Relaxed structures from a DFT study of a Si vacancy near the interface of SiO2 on the polar faces of 4H-SiC

They can include metastable forms and reference structures, such as a clean host or a free molecule. Learned potentials proposed many of the starting structures, and made any amorphous part.

A periodic cell (C91H8O63Si119, charge -1, net moment 1 μB), relaxed in r2SCAN:
281
Lattice="11.0972 0 0 -0.4268 11.089 0 -0.8096 0.6209 25.9901" pbc="T T T"
C 4.061 4.619 0.494
C 4.934 1.613 0.619
C 3.171 7.618 0.633
C 7.951 1.035 0.724
C 1.876 2.371 0.746
C 0.964 5.291 0.717
C 6.152 6.853 0.699
C 8.266 9.021 0.691
C 2.31 10.55 0.746
C 10.842 0.102 0.757
C 10.001 3.043 0.775
C 7.024 3.88 0.775
C 9.175 6.058 0.807
C 0.175 8.28 0.795
C 5.298 9.803 0.771
Si 3.623 2.88 1.21
Si 2.749 5.841 1.156
Si 6.585 2.163 1.338
Si 5.73 5.12 1.29
Si 7.846 7.315 1.343
Si 4.873 8.075 1.33
Si 1.888 8.809 1.334
Si 7.024 10.313 1.257
Si 4.027 11.031 1.346
Si 1.45 0.65 1.368
Si 0.595 3.568 1.371
Si 8.728 4.309 1.383
Si -0.234 6.575 1.426
Si 9.972 9.491 1.367
Si 9.623 1.356 1.482
C 3.606 2.884 3.146
C 2.736 5.831 3.115
C 1.453 0.658 3.25
C 6.578 2.141 3.227
C 5.713 5.101 3.19
C 7.862 7.31 3.227
C 4.864 8.063 3.213
C 1.888 8.796 3.224
C 7.019 10.303 3.182
C 4.02 11.025 3.229
C 9.585 1.378 3.319
C 0.602 3.598 3.252
C 8.72 4.347 3.256
C -0.236 6.561 3.28
C 9.984 9.511 3.25
Si 3.168 1.167 3.847
Si 5.292 3.375 3.833
Si 2.325 4.112 3.809
Si 7.422 5.585 3.849
Si 4.431 6.33 3.816
Si 1.481 7.061 3.843
Si 6.576 8.562 3.83
Si 6.154 0.418 3.852
Si 0.193 1.885 3.912
Si 8.281 2.622 3.882
Si 10.43 4.834 3.885
Si 9.566 7.795 3.882
Si 3.589 9.297 3.857
Si 0.601 10.017 3.873
Si 8.709 10.741 3.89
C 6.146 0.406 5.745
C 5.288 3.369 5.734
C 2.319 4.113 5.724
C 7.419 5.586 5.74
C 4.429 6.333 5.72
C 1.47 7.064 5.74
C 6.567 8.556 5.729
C 3.159 1.163 5.752
C 0.178 1.888 5.788
C 8.274 2.621 5.763
C 10.421 4.84 5.765
C 9.563 7.798 5.765
C 3.582 9.295 5.751
C 0.596 10.022 5.768
C 8.701 10.745 5.772
Si 1.456 0.659 6.404
Si 9.556 1.386 6.385
Si 6.561 2.128 6.372
Si 3.587 2.882 6.383
Si 0.616 3.62 6.382
Si 8.705 4.351 6.37
Si 5.704 5.1 6.354
Si 2.736 5.832 6.377
Si -0.239 6.57 6.372
Si 7.842 7.318 6.36
Si 4.858 8.058 6.364
Si 1.88 8.79 6.386
Si 9.986 9.523 6.4
Si 6.992 10.268 6.392
Si 4.011 11.017 6.386
C 8.703 4.348 8.245
C 5.694 5.101 8.233
C -0.242 6.576 8.248
C 7.833 7.324 8.234
C 1.447 0.662 8.295
C 9.551 1.383 8.256
C 6.551 2.12 8.253
C 3.581 2.877 8.282
C 0.614 3.622 8.262
C 2.723 5.83 8.273
C 4.851 8.057 8.255
C 1.869 8.792 8.275
C 9.979 9.528 8.284
C 6.985 10.273 8.281
C 4.002 11.014 8.28
Si 6.963 3.852 8.835
Si 9.133 6.104 8.829
Si 7.846 0.913 8.914
Si 4.851 1.645 8.94
Si 1.877 2.394 8.933
Si 10.01 3.096 8.861
Si 3.999 4.601 8.918
Si 1.017 5.341 8.925
Si 6.129 6.822 8.877
Si 3.147 7.557 8.907
Si 0.161 8.294 8.916
Si 8.264 9.039 8.909
Si 5.277 9.778 8.917
Si 2.3 10.515 8.922
Si -0.697 11.255 8.923
C 10.018 3.082 10.723
C 6.95 3.846 10.682
C 9.125 6.109 10.674
C 7.846 0.923 10.815
C 1.869 2.402 10.838
C 3.996 4.604 10.824
C 1.005 5.341 10.84
C 6.118 6.82 10.762
C 3.135 7.558 10.797
C 0.145 8.29 10.81
C 8.254 9.037 10.805
C 5.272 9.778 10.815
C 2.292 10.517 10.809
C -0.708 11.259 10.818
C 4.845 1.644 10.864
Si 8.696 4.346 11.114
Si 1.435 0.665 11.427
Si 5.731 5.088 11.387
Si -0.311 6.561 11.441
Si 7.822 7.291 11.379
Si 4.853 8.05 11.433
Si 1.854 8.791 11.434
Si 9.963 9.53 11.44
Si 6.979 10.271 11.442
Si 9.549 1.412 11.482
Si 6.572 2.161 11.45
Si 3.565 2.894 11.508
Si 0.566 3.616 11.48
Si 2.722 5.841 11.47
Si 3.99 10.99 11.487
C 8.716 4.304 12.837
C 7.962 7.111 13.212
C 1.437 0.667 13.28
C 5.775 5.066 13.258
C 4.682 7.99 13.28
C 1.824 8.796 13.305
C 9.959 9.546 13.322
C 7.019 10.488 13.275
C 6.581 2.191 13.364
C 0.53 3.621 13.437
C 2.738 5.851 13.375
C -0.352 6.545 13.36
C 3.984 10.979 13.405
C 9.557 1.437 13.469
C 3.545 2.912 13.467
Si 7.585 5.389 13.818
Si 8.32 2.854 13.902
Si 10.151 4.786 13.883
Si 4.54 6.29 13.937
Si 1.378 7.075 13.932
Si 9.479 7.833 13.941
Si 0.569 10.038 13.916
Si 6.113 0.458 13.989
Si 3.128 1.138 13.972
Si 0.198 1.866 14.023
Si 5.309 3.41 13.961
Si 3.518 9.222 14.043
Si 8.682 10.754 14.014
Si 2.216 4.189 14.068
C 8.665 4.379 15.162
H 1.238 7.155 15.383
O 9.217 7.941 15.535
O 6.025 0.575 15.589
O 2.945 1.01 15.599
O 5.503 3.629 15.581
O 4.811 6.158 15.553
O 3.314 8.953 15.646
O 0.637 10.206 15.557
O 8.617 10.498 15.629
O 0.43 1.65 15.677
O 2.003 4.47 15.688
H 8.63 4.422 16.247
Si 1.531 0.526 16.253
Si 8.398 9.064 16.422
Si 5.213 4.914 16.53
O 6.866 8.707 16.684
Si 6.271 0.938 17.14
H 10.42 1.729 17.069
Si 2.437 5.137 17.119
O 2.499 6.747 17.091
Si 3.177 8.239 17.126
O 7.495 2 17.273
O 3.915 4.569 17.426
O 6.331 5.245 17.64
O 4.934 1.676 17.713
O 4.655 8.166 17.703
O 9.187 9.04 17.846
O 1.27 11.486 17.843
O 10.037 1.513 17.931
O 6.202 10.693 17.919
O 2.143 9.078 18.053
Si 5.949 9.064 18.224
O 1.547 4.577 18.35
Si 8.669 2.222 18.366
O 8.89 3.83 18.515
O 9.147 6.51 18.717
Si 8.634 8.037 19.002
Si 1.607 10.311 18.953
O 7.037 8.164 19.111
Si 4.633 2.278 19.189
Si 5.965 5.104 19.258
O 3.054 2.609 19.361
O 5.495 3.585 19.536
Si 8.824 5.126 19.484
Si 1.935 3.712 19.68
H 4.963 6.071 19.691
O 5.084 9.539 19.677
O 8.217 1.537 19.766
O 0.235 10.061 19.765
O 7.337 5.276 20.1
O 2.715 10.646 20.088
O 5.126 1.155 20.226
O 0.581 3.004 20.222
O 9.289 8.51 20.398
Si 4.322 10.672 20.458
O 9.865 4.887 20.696
O 2.461 4.694 20.892
Si -0.873 9.723 20.881
Si 8.724 1.186 21.252
Si -0.464 3.607 21.316
O 9.303 10.998 21.28
O 9.589 2.473 21.753
O 1.069 6.727 21.788
O 4.72 10.554 22.053
O 7.424 0.959 22.214
Si 1.674 5.272 22.186
O -0.132 9.113 22.202
O 0.455 4.224 22.529
Si 0.215 7.665 22.794
Si 5.666 11.483 22.978
O 9.972 6.825 23.214
O 2.564 5.51 23.52
O 5.168 1.486 23.729
O 8.823 4.465 24.091
O 1.15 7.872 24.11
O 4.164 3.681 24.22
O 9.744 2.029 24.326
O 5.103 5.981 24.318
O 3.941 8.177 24.276
O 6.679 8.242 24.282
O 2.381 10.106 24.328
O 8.72 10.36 24.335
O 6.177 10.664 24.278
O -0.005 11.252 24.328
O 2.613 1.586 24.361
Si 9.587 5.881 24.459
Si 3.708 5.154 24.602
Si 4.095 2.168 24.702
Si 5.325 7.508 24.819
Si 2.449 8.554 24.777
Si 7.313 9.672 24.821
Si 1.496 11.316 24.89
Si 9.626 11.623 24.881
Si 8.775 3.125 25.034
O 7.408 2.158 25.314
O -0.105 5.641 25.282
O 8.545 6.76 25.351
H 0.98 3.001 25.641
H 6.245 4.49 25.671
H -0.656 8.854 25.69
H 4.461 10.434 25.667

A periodic cell (C91H8O63Si119, charge -1, net moment 1 μB), relaxed in r2SCAN:
281
Lattice="11.0972 0 0 -0.4268 11.089 0 -0.8096 0.6209 25.9901" pbc="T T T"
C 4.056 4.638 0.506
C 4.929 1.638 0.65
C 3.156 7.626 0.609
C 7.956 1.043 0.739
C 0.966 5.304 0.728
C 6.15 6.867 0.695
C 8.27 9.03 0.702
C 10.846 0.114 0.763
C 1.882 2.386 0.759
C 10.009 3.055 0.786
C 7.029 3.894 0.777
C 9.178 6.07 0.813
C 0.176 8.292 0.8
C 5.297 9.819 0.781
C 2.313 10.564 0.757
Si 3.622 2.902 1.239
Si 2.747 5.856 1.173
Si 5.734 5.134 1.296
Si 4.867 8.088 1.327
Si 1.889 8.821 1.341
Si 7.027 10.324 1.275
Si 1.455 0.665 1.381
Si 6.593 2.179 1.353
Si 0.601 3.583 1.386
Si 8.733 4.322 1.394
Si -0.231 6.589 1.438
Si 7.847 7.324 1.354
Si 9.977 9.502 1.38
Si 4.029 11.046 1.366
Si 9.628 1.368 1.499
C 2.749 5.85 3.125
C 6.594 2.158 3.238
C 3.619 2.905 3.162
C 5.728 5.118 3.195
C 7.873 7.324 3.234
C 4.874 8.077 3.211
C 1.903 8.81 3.229
C 7.032 10.317 3.192
C 4.033 11.042 3.241
C 1.467 0.674 3.258
C 9.6 1.394 3.331
C 0.617 3.616 3.261
C 8.734 4.363 3.264
C -0.225 6.578 3.289
C 9.997 9.526 3.259
Si 5.309 3.395 3.849
Si 2.34 4.131 3.825
Si 4.448 6.347 3.828
Si 6.589 8.576 3.842
Si 6.171 0.436 3.868
Si 3.184 1.185 3.861
Si 0.21 1.902 3.924
Si 8.298 2.641 3.899
Si 10.444 4.851 3.9
Si 7.438 5.601 3.864
Si 1.494 7.078 3.857
Si 9.579 7.81 3.897
Si 3.606 9.312 3.869
Si 0.617 10.032 3.883
Si 8.725 10.757 3.905
C 5.316 3.393 5.747
C 2.345 4.132 5.732
C 4.458 6.351 5.728
C 6.593 8.573 5.739
C 6.174 0.428 5.757
C 3.186 1.183 5.758
C 0.204 1.905 5.793
C 8.301 2.645 5.778
C 10.445 4.858 5.776
C 7.446 5.606 5.754
C 1.492 7.08 5.751
C 9.586 7.815 5.777
C 3.611 9.311 5.759
C 0.621 10.038 5.773
C 8.727 10.765 5.781
Si 1.484 0.677 6.41
Si 9.584 1.406 6.396
Si 6.589 2.151 6.389
Si 3.616 2.903 6.395
Si 0.643 3.636 6.39
Si 8.732 4.375 6.396
Si 5.734 5.124 6.379
Si 2.767 5.85 6.388
Si -0.217 6.586 6.391
Si 7.867 7.337 6.384
Si 4.889 8.073 6.385
Si 1.909 8.807 6.395
Si 10.011 9.541 6.413
Si 7.019 10.287 6.409
Si 4.039 11.036 6.396
C 1.485 0.682 8.293
C 9.586 1.407 8.261
C 6.588 2.147 8.264
C 3.623 2.9 8.289
C 0.651 3.636 8.262
C 8.739 4.379 8.274
C 5.739 5.13 8.26
C 2.769 5.848 8.273
C -0.213 6.59 8.267
C 7.868 7.347 8.258
C 4.894 8.073 8.271
C 1.91 8.81 8.273
C 10.013 9.546 8.294
C 7.021 10.293 8.294
C 4.038 11.037 8.283
Si 7.881 0.939 8.923
Si 1.921 2.412 8.934
Si 10.047 3.121 8.873
Si 7.002 3.875 8.867
Si 4.049 4.624 8.934
Si 1.068 5.353 8.918
Si 9.159 6.14 8.884
Si 6.176 6.852 8.934
Si 3.189 7.575 8.922
Si 0.207 8.313 8.915
Si 8.297 9.055 8.935
Si 5.308 9.797 8.931
Si 2.338 10.533 8.923
Si -0.658 11.279 8.921
Si 4.892 1.665 8.951
C 10.064 3.109 10.733
C 7.002 3.87 10.716
C 7.889 0.954 10.814
C 1.927 2.418 10.835
C 4.067 4.625 10.835
C 1.079 5.34 10.812
C 9.154 6.159 10.753
C 6.182 6.859 10.832
C 3.191 7.577 10.794
C 0.204 8.305 10.796
C 8.297 9.067 10.833
C 5.305 9.803 10.809
C 2.336 10.536 10.804
C -0.657 11.286 10.807
C 4.895 1.668 10.873
Si 8.744 4.375 11.148
Si 1.487 0.683 11.42
Si 5.798 5.123 11.436
Si -0.22 6.559 11.4
Si 1.913 8.804 11.43
Si 10.025 9.552 11.413
Si 7.002 10.302 11.434
Si 9.594 1.43 11.472
Si 6.619 2.181 11.479
Si 3.623 2.92 11.512
Si 0.627 3.628 11.468
Si 2.795 5.862 11.465
Si 7.854 7.368 11.544
Si 4.896 8.088 11.518
Si 4.034 11.01 11.487
C 8.777 4.327 12.872
C 7.043 10.504 13.236
C 1.494 0.684 13.275
C 5.868 5.11 13.318
C -0.157 6.475 13.277
C 4.821 8.069 13.32
C 1.883 8.812 13.302
C 10.045 9.549 13.273
C 6.626 2.203 13.423
C 0.604 3.61 13.418
C 2.844 5.843 13.362
C 4.017 11 13.396
C 9.61 1.429 13.459
C 3.61 2.936 13.469
C 8.073 7.224 13.562
Si 8.388 2.849 13.915
Si 10.252 4.766 13.872
Si 7.695 5.394 13.9
Si 4.626 6.391 13.923
Si 1.518 7.062 13.886
Si 9.821 7.765 13.854
Si 0.642 10.051 13.897
Si 8.713 10.732 13.93
Si 6.153 0.429 13.975
Si 3.184 1.161 13.958
Si 0.245 1.87 14.002
Si 5.366 3.45 13.99
Si 2.282 4.206 14.045
Si 3.607 9.202 14.01
O 7.466 8.083 14.656
C 8.788 4.337 15.198
H 1.335 7.125 15.327
O 9.881 7.923 15.491
O 0.692 10.241 15.546
O 8.613 10.339 15.539
O 2.979 1.068 15.594
O 5.503 3.655 15.633
O 4.795 6.21 15.575
O 5.618 11.445 15.597
O 0.437 1.675 15.672
O 2.013 4.487 15.67
O 3.337 8.953 15.653
Si 8.503 8.73 15.813
Si 1.56 0.575 16.217
H 8.785 4.359 16.285
Si 5.18 4.964 16.533
H 10.388 1.691 17.11
Si 2.395 5.153 17.104
O 2.402 6.77 17.128
Si 3.081 8.253 17.096
Si 6.199 0.662 17.154
O 7.417 1.713 17.322
O 3.881 4.617 17.441
O 8.233 8.55 17.363
O 6.268 5.317 17.683
O 1.689 0.464 17.821
O 4.858 1.368 17.755
O 4.535 8.131 17.799
O 6.051 10.339 17.917
O 9.985 1.455 17.96
O 2.133 9.146 18.075
O 1.502 4.576 18.335
Si 8.574 2.082 18.382
O 8.695 3.699 18.536
O 8.885 6.383 18.707
Si 5.53 9.012 18.698
Si 8.243 7.866 18.812
Si 1.505 10.37 18.922
Si 4.555 2.173 19.129
O 6.682 7.997 19.225
O 3 2.585 19.273
Si 5.86 5.003 19.26
O 5.502 3.435 19.351
Si 8.662 4.992 19.508
Si 1.889 3.685 19.643
O 0.077 10.087 19.604
O 8.121 1.397 19.78
H 4.801 5.862 19.779
O 9.069 8.657 19.935
O 4.766 9.522 20.014
O 0.534 2.97 20.183
O 7.195 5.15 20.175
O 2.48 10.717 20.194
O 4.977 1.156 20.31
O 9.774 4.803 20.661
Si 10.061 9.67 20.683
Si 4.032 10.77 20.694
O 2.439 4.612 20.89
Si 8.651 1.111 21.27
Si -0.514 3.546 21.288
O 9.197 10.904 21.281
O 9.546 2.395 21.716
O 1.037 6.648 21.736
O -0.315 8.931 21.936
O 7.343 0.913 22.226
Si 1.644 5.207 22.177
O 4.499 10.671 22.246
O 0.408 4.169 22.495
Si 0.17 7.612 22.704
Si 5.61 11.521 23.079
O 9.953 6.776 23.191
O 2.511 5.498 23.517
O 5.217 1.576 23.842
O 1.124 7.958 23.979
O 8.826 4.459 24.103
O 4.108 3.705 24.228
O 9.765 2.038 24.323
O 5.067 5.995 24.308
O 3.921 8.181 24.259
O 6.667 8.251 24.278
O 2.385 10.127 24.334
O 8.699 10.383 24.334
O 6.147 10.653 24.32
O -0.006 11.237 24.332
O 2.615 1.592 24.37
Si 9.584 5.876 24.474
Si 3.668 5.178 24.612
Si 2.421 8.565 24.743
Si 4.071 2.21 24.759
Si 5.308 7.519 24.818
Si 7.308 9.674 24.842
Si 1.494 11.326 24.907
Si 9.628 11.629 24.89
Si 8.794 3.123 25.052
O 7.443 2.142 25.329
O -0.095 5.682 25.283
O 8.542 6.766 25.352
H 0.991 3.02 25.654
H 6.252 4.501 25.673
H -0.654 8.865 25.695
H 4.455 10.455 25.68

A periodic cell (C91H8O63Si119), relaxed in r2SCAN:
281
Lattice="11.0972 0 0 -0.4268 11.089 0 -0.8096 0.6209 25.9901" pbc="T T T"
C 4.055 4.627 0.505
C 4.926 1.625 0.634
C 3.163 7.618 0.63
C 7.95 1.033 0.733
C 0.962 5.292 0.725
C 6.149 6.856 0.699
C 8.267 9.02 0.698
C 2.309 10.551 0.75
C 10.842 0.104 0.754
C 1.878 2.374 0.752
C 10.004 3.042 0.776
C 7.023 3.883 0.775
C 9.173 6.058 0.812
C 0.174 8.28 0.799
C 5.295 9.807 0.775
Si 3.618 2.889 1.228
Si 2.745 5.844 1.169
Si 6.586 2.168 1.344
Si 5.73 5.123 1.296
Si 4.869 8.077 1.333
Si 1.886 8.81 1.34
Si 7.023 10.313 1.266
Si 1.45 0.653 1.372
Si 0.596 3.569 1.379
Si 8.728 4.308 1.388
Si -0.235 6.576 1.432
Si 7.845 7.313 1.35
Si 9.974 9.491 1.373
Si 4.025 11.034 1.354
Si 9.623 1.356 1.488
C 2.74 5.834 3.124
C 6.581 2.145 3.231
C 3.609 2.891 3.158
C 5.717 5.104 3.194
C 7.864 7.31 3.231
C 4.867 8.064 3.215
C 1.894 8.797 3.228
C 7.021 10.304 3.186
C 4.022 11.028 3.234
C 1.456 0.66 3.253
C 9.59 1.38 3.323
C 0.607 3.599 3.257
C 8.724 4.347 3.26
C -0.232 6.562 3.285
C 9.989 9.513 3.253
Si 5.297 3.381 3.843
Si 2.328 4.117 3.82
Si 4.437 6.332 3.824
Si 1.486 7.063 3.849
Si 6.579 8.562 3.833
Si 6.157 0.423 3.855
Si 3.172 1.172 3.851
Si 0.197 1.887 3.916
Si 8.285 2.623 3.886
Si 10.434 4.834 3.89
Si 7.426 5.585 3.854
Si 9.571 7.795 3.884
Si 3.595 9.298 3.862
Si 0.608 10.018 3.875
Si 8.714 10.743 3.892
C 6.151 0.414 5.746
C 5.297 3.378 5.747
C 2.327 4.118 5.735
C 7.428 5.586 5.745
C 4.441 6.334 5.73
C 1.482 7.063 5.746
C 6.576 8.556 5.731
C 3.167 1.17 5.755
C 0.184 1.889 5.792
C 8.281 2.622 5.766
C 10.429 4.839 5.769
C 9.572 7.797 5.765
C 3.594 9.296 5.759
C 0.609 10.022 5.768
C 8.71 10.747 5.772
Si 1.466 0.661 6.4
Si 9.562 1.388 6.387
Si 6.569 2.134 6.379
Si 3.596 2.889 6.391
Si 0.623 3.618 6.388
Si 8.713 4.351 6.374
Si 5.717 5.107 6.373
Si 2.75 5.835 6.388
Si -0.229 6.568 6.372
Si 7.851 7.318 6.361
Si 4.872 8.056 6.374
Si 1.893 8.788 6.388
Si 9.997 9.522 6.391
Si 6.997 10.274 6.382
Si 4.018 11.022 6.384
C 8.714 4.347 8.247
C -0.224 6.568 8.246
C 7.852 7.326 8.233
C 1.459 0.663 8.29
C 9.556 1.386 8.261
C 6.561 2.128 8.265
C 3.595 2.887 8.295
C 0.625 3.616 8.27
C 5.716 5.115 8.263
C 2.749 5.832 8.29
C 4.873 8.054 8.273
C 1.887 8.787 8.28
C 9.995 9.526 8.27
C 6.987 10.279 8.263
C 4.007 11.021 8.279
Si 9.148 6.101 8.828
Si 7.848 0.91 8.911
Si 4.861 1.651 8.938
Si 1.893 2.389 8.935
Si 10.014 3.103 8.869
Si 6.981 3.861 8.854
Si 4.027 4.608 8.945
Si 1.042 5.334 8.922
Si 6.169 6.835 8.919
Si 3.171 7.558 8.923
Si 0.174 8.286 8.902
Si 8.271 9.048 8.879
Si 5.282 9.784 8.898
Si 2.305 10.513 8.912
Si -0.687 11.254 8.902
C 10.02 3.087 10.739
C 6.974 3.859 10.707
C 9.157 6.101 10.666
C 8.254 9.079 10.746
C 7.838 0.913 10.825
C 1.051 5.32 10.83
C 6.19 6.857 10.839
C 3.17 7.563 10.835
C 0.154 8.273 10.797
C 5.261 9.794 10.789
C 2.287 10.508 10.805
C -0.699 11.256 10.79
C 4.853 1.65 10.867
C 1.891 2.384 10.852
C 4.044 4.612 10.867
Si 8.71 4.365 11.165
Si 1.426 0.646 11.411
Si 9.549 1.397 11.447
Si 6.581 2.174 11.444
Si 5.797 5.122 11.449
Si -0.279 6.519 11.411
Si 4.886 8.082 11.443
Si 1.851 8.781 11.419
Si 9.951 9.523 11.379
Si 6.955 10.268 11.41
Si 3.584 2.895 11.523
Si 0.589 3.6 11.469
Si 2.755 5.839 11.485
Si 7.963 7.356 11.454
Si 3.979 11 11.458
C 8.72 4.325 12.896
C 9.849 9.456 13.237
C 1.383 0.601 13.295
C 5.864 5.142 13.33
C -0.352 6.453 13.295
C 1.793 8.775 13.321
C 6.823 10.199 13.333
C 9.508 1.359 13.402
C 6.589 2.187 13.359
C 0.574 3.561 13.424
C 2.778 5.884 13.396
C 4.931 8.183 13.366
C 3.938 10.99 13.381
C 3.561 2.895 13.516
Si 9.224 7.516 13.747
Si 0.443 9.95 13.802
Si 6.066 0.477 13.929
Si 8.349 2.818 13.888
Si 10.213 4.696 13.877
Si 1.328 7.038 13.921
C 6.252 8.846 13.893
Si 8.596 10.672 13.907
Si 3.077 1.098 13.969
Si 0.144 1.816 13.98
Si 5.353 3.447 13.974
Si 4.607 6.373 13.96
Si 3.484 9.243 14.013
Si 2.249 4.188 14.067
Si 7.794 5.437 14.094
O 6.807 8.33 14.852
C 8.841 4.132 15.225
H 1.192 7.128 15.376
O 9.578 7.907 15.378
O 5.973 0.592 15.538
O 2.819 0.746 15.583
O 5.522 3.642 15.608
O 4.774 6.2 15.594
O 3.303 8.943 15.635
O 8.743 10.495 15.56
O 0.354 1.592 15.66
O 2.011 4.461 15.695
O 0.231 10.063 15.655
Si 9.711 9.319 16.102
Si 1.385 0.471 16.27
H 8.888 4.106 16.307
Si 5.213 4.939 16.524
Si 6.2 0.919 17.084
H 10.362 1.858 17.074
Si 2.447 5.127 17.117
O 2.523 6.745 17.115
Si 3.152 8.243 17.106
O 7.439 1.929 17.301
O 3.927 4.565 17.438
O 6.324 5.306 17.632
O 4.877 1.622 17.719
O 9.583 9.059 17.673
O 6.085 10.565 17.732
O 4.63 8.276 17.76
O 9.993 1.567 17.92
O 1.155 11.435 17.851
O 2.098 9.074 18.026
Si 8.604 2.229 18.383
O 1.552 4.586 18.352
O 8.782 3.842 18.532
O 7.138 8.3 18.526
Si 5.778 9.171 18.467
O 9.16 6.558 18.608
Si 8.735 8.124 18.727
Si 1.584 10.289 18.965
Si 4.631 2.299 19.178
Si 5.963 5.123 19.236
O 3.061 2.632 19.383
Si 8.808 5.193 19.432
O 5.552 3.578 19.487
Si 1.93 3.737 19.695
H 4.923 6.046 19.69
O 8.173 1.5 19.764
O 0.252 10.051 19.825
O 5.217 9.582 19.929
O 2.764 10.61 20.036
O 7.329 5.411 20.058
O 5.135 1.18 20.225
O 0.568 3.029 20.216
O 9.129 8.688 20.183
O 9.877 4.953 20.615
Si 4.301 10.748 20.577
O 2.455 4.719 20.901
Si -0.954 9.75 20.859
Si 8.696 1.229 21.269
Si -0.49 3.666 21.285
O 9.301 11.061 21.296
O 9.526 2.557 21.703
O 1.052 6.755 21.775
O 7.399 0.985 22.226
Si 1.659 5.304 22.194
O -0.304 9.045 22.159
O 4.642 10.654 22.155
O 0.423 4.267 22.503
Si 0.166 7.651 22.795
Si 5.667 11.543 23.059
O 9.949 6.779 23.206
O 2.535 5.553 23.529
O 5.2 1.562 23.795
O 8.818 4.449 24.094
O 1.112 7.92 24.086
O 4.088 3.698 24.21
O 9.742 2.017 24.303
O 5.086 5.982 24.316
O 3.922 8.167 24.269
O 6.661 8.254 24.275
O 2.384 10.108 24.327
O 8.714 10.356 24.33
O 6.18 10.676 24.308
O -0.005 11.239 24.324
O 2.616 1.575 24.358
Si 9.574 5.863 24.476
Si 3.68 5.176 24.616
Si 4.069 2.199 24.736
Si 5.313 7.509 24.823
Si 2.432 8.555 24.775
Si 7.314 9.668 24.837
Si 1.495 11.312 24.898
Si 9.627 11.617 24.881
Si 8.784 3.111 25.04
O 7.424 2.14 25.322
O -0.107 5.654 25.285
O 8.53 6.753 25.352
H 0.986 3.007 25.647
H 6.246 4.494 25.671
H -0.655 8.855 25.694
H 4.453 10.437 25.673
